Relaxed surfaces of AlGa2As3 (Pmn21)

Miller indices refer to the conventional cell with roughly a = 4.0 Å, b = 12.0 Å, c = 5.7 Å. A slab's termination, or an adsorbate's site, needn't be the most stable one. Unless it was free, the lattice is the bulk crystal's, which may come from another functional.

A (010) slab (2 Al, 6 As and 4 Ga atoms), relaxed in r2SCAN+rVV10:
12
Lattice="3.9997 0 0 0 5.6457 0 0 0 23.9434" pbc="T T F"
As 2 4.158 6.725
Ga 0 5.338 7.41
Ga 2 2.934 8.866
As 0 1.516 8.993
As 2 4.313 10.929
Al 0 0.089 11.01
Al 2 2.912 12.933
As 0 1.491 13.015
As 2 4.339 14.95
Ga 0 0.112 15.077
Ga 2 2.515 16.534
As 0 1.335 17.219

A (010) slab with O added as an adsorbate (4 Al, 12 As, 8 Ga and 1 O atoms), relaxed in r2SCAN+rVV10 with the first 16 atoms held:
25
Lattice="3.9997 5.6457 0 -3.9997 5.6457 0 0 0 23.9434" pbc="T T F"
As -2 4.158 5.475
As 2 4.158 5.475
Ga 0 5.338 6.16
Ga 0 10.984 6.16
Ga -2 2.934 7.616
Ga 2 2.934 7.616
As 0 1.516 7.743
As 0 7.162 7.743
As -2 4.313 9.679
As 2 4.313 9.679
Al 0 0.089 9.76
Al 0 5.735 9.76
Al -2 2.912 11.683
Al 2 2.912 11.683
As 0 1.491 11.765
As 0 7.136 11.765
As -2.026 4.413 13.631
As 2.048 4.284 13.73
Ga 0.052 5.714 13.818
Ga -0.024 0.195 13.86
Ga -1.793 8.033 15.248
Ga 1.784 8.431 15.35
As 0.157 6.858 15.996
As 0.289 1.223 16.123
O -0.688 2.727 16.304

A (010) slab with O added as an adsorbate (4 Al, 12 As, 8 Ga and 1 O atoms), relaxed in r2SCAN+rVV10 with the first 16 atoms held:
25
Lattice="3.9997 5.6457 0 -3.9997 5.6457 0 0 0 23.9434" pbc="T T F"
As -2 4.158 5.475
As 2 4.158 5.475
Ga 0 5.338 6.16
Ga 0 10.984 6.16
Ga -2 2.934 7.616
Ga 2 2.934 7.616
As 0 1.516 7.743
As 0 7.162 7.743
As -2 4.313 9.679
As 2 4.313 9.679
Al 0 0.089 9.76
Al 0 5.735 9.76
Al -2 2.912 11.683
Al 2 2.912 11.683
As 0 1.491 11.765
As 0 7.136 11.765
O 1.474 4.183 12.98
Ga 0.277 5.572 13.615
As -1.759 4.284 13.73
Ga -3.595 5.954 13.923
As -0.918 9.594 13.929
Ga -1.538 2.43 15.296
Ga -1.331 7.937 15.565
As 0.669 6.528 15.868
As 0.496 1.384 16.109

A (010) slab with S added as an adsorbate (4 Al, 12 As, 8 Ga and 1 S atoms), relaxed in r2SCAN+rVV10 with the first 16 atoms held:
25
Lattice="3.9997 5.6457 0 -3.9997 5.6457 0 0 0 23.9434" pbc="T T F"
As -2 4.158 5.475
As 2 4.158 5.475
Ga 0 5.338 6.16
Ga 0 10.984 6.16
Ga -2 2.934 7.616
Ga 2 2.934 7.616
As 0 1.516 7.743
As 0 7.162 7.743
As -2 4.313 9.679
As 2 4.313 9.679
Al 0 0.089 9.76
Al 0 5.735 9.76
Al -2 2.912 11.683
Al 2 2.912 11.683
As 0 1.491 11.765
As 0 7.136 11.765
Ga -0.016 0.074 13.719
As 1.93 4.353 13.662
As -2.011 4.252 13.765
Ga -0.079 5.809 13.872
Ga 1.974 8.012 15.37
Ga -1.109 9.057 15.647
As 0.075 1.266 15.859
As -0.064 6.952 16.069
S 3.476 5.071 17.064

A (010) slab with S added as an adsorbate (4 Al, 12 As, 8 Ga and 1 S atoms), relaxed in r2SCAN+rVV10 with the first 16 atoms held:
25
Lattice="3.9997 5.6457 0 -3.9997 5.6457 0 0 0 23.9434" pbc="T T F"
As -2 4.158 5.475
As 2 4.158 5.475
Ga 0 5.338 6.16
Ga 0 10.984 6.16
Ga -2 2.934 7.616
Ga 2 2.934 7.616
As 0 1.516 7.743
As 0 7.162 7.743
As -2 4.313 9.679
As 2 4.313 9.679
Al 0 0.089 9.76
Al 0 5.735 9.76
Al -2 2.912 11.683
Al 2 2.912 11.683
As 0 1.491 11.765
As 0 7.136 11.765
As -1.99 4.326 13.713
As 1.99 4.323 13.715
Ga -0.001 0.087 13.761
Ga 0.001 5.783 13.865
Ga -1.815 8.331 15.498
Ga 1.799 8.347 15.506
As -0.006 1.438 15.806
As -0.003 6.875 16.093
S 0.008 10.836 16.93

A (010) slab with S added as an adsorbate (4 Al, 12 As, 8 Ga and 1 S atoms), relaxed in r2SCAN+rVV10 with the first 16 atoms held:
25
Lattice="3.9997 5.6457 0 -3.9997 5.6457 0 0 0 23.9434" pbc="T T F"
As -2 4.158 5.475
As 2 4.158 5.475
Ga 0 5.338 6.16
Ga 0 10.984 6.16
Ga -2 2.934 7.616
Ga 2 2.934 7.616
As 0 1.516 7.743
As 0 7.162 7.743
As -2 4.313 9.679
As 2 4.313 9.679
Al 0 0.089 9.76
Al 0 5.735 9.76
Al -2 2.912 11.683
Al 2 2.912 11.683
As 0 1.491 11.765
As 0 7.136 11.765
As -2.016 4.259 13.732
As 1.998 4.401 13.653
Ga 0.055 0.143 13.809
Ga -0.057 5.746 13.843
Ga 1.725 8.005 15.241
Ga -1.933 8.499 15.477
As -0.26 6.907 16.016
As -0.473 0.987 16.082
S 0.342 2.986 16.86

A (010) slab (4 Al, 12 As and 8 Ga atoms), relaxed in r2SCAN+rVV10 with the first 16 atoms held:
24
Lattice="3.9997 5.6457 0 -3.9997 5.6457 0 0 0 23.9434" pbc="T T F"
As -2 4.158 5.475
As 2 4.158 5.475
Ga 0 5.338 6.16
Ga 0 10.984 6.16
Ga -2 2.934 7.616
Ga 2 2.934 7.616
As 0 1.516 7.743
As 0 7.162 7.743
As -2 4.313 9.679
As 2 4.313 9.679
Al 0 0.089 9.76
Al 0 5.735 9.76
Al -2 2.912 11.683
Al 2 2.912 11.683
As 0 1.491 11.765
As 0 7.136 11.765
As -1.999 4.337 13.701
As 2 4.339 13.7
Ga 0.001 0.112 13.828
Ga 0 5.757 13.828
Ga -2.001 8.156 15.278
Ga 1.998 8.155 15.28
As 0 1.334 15.972
As -0.002 6.979 15.972
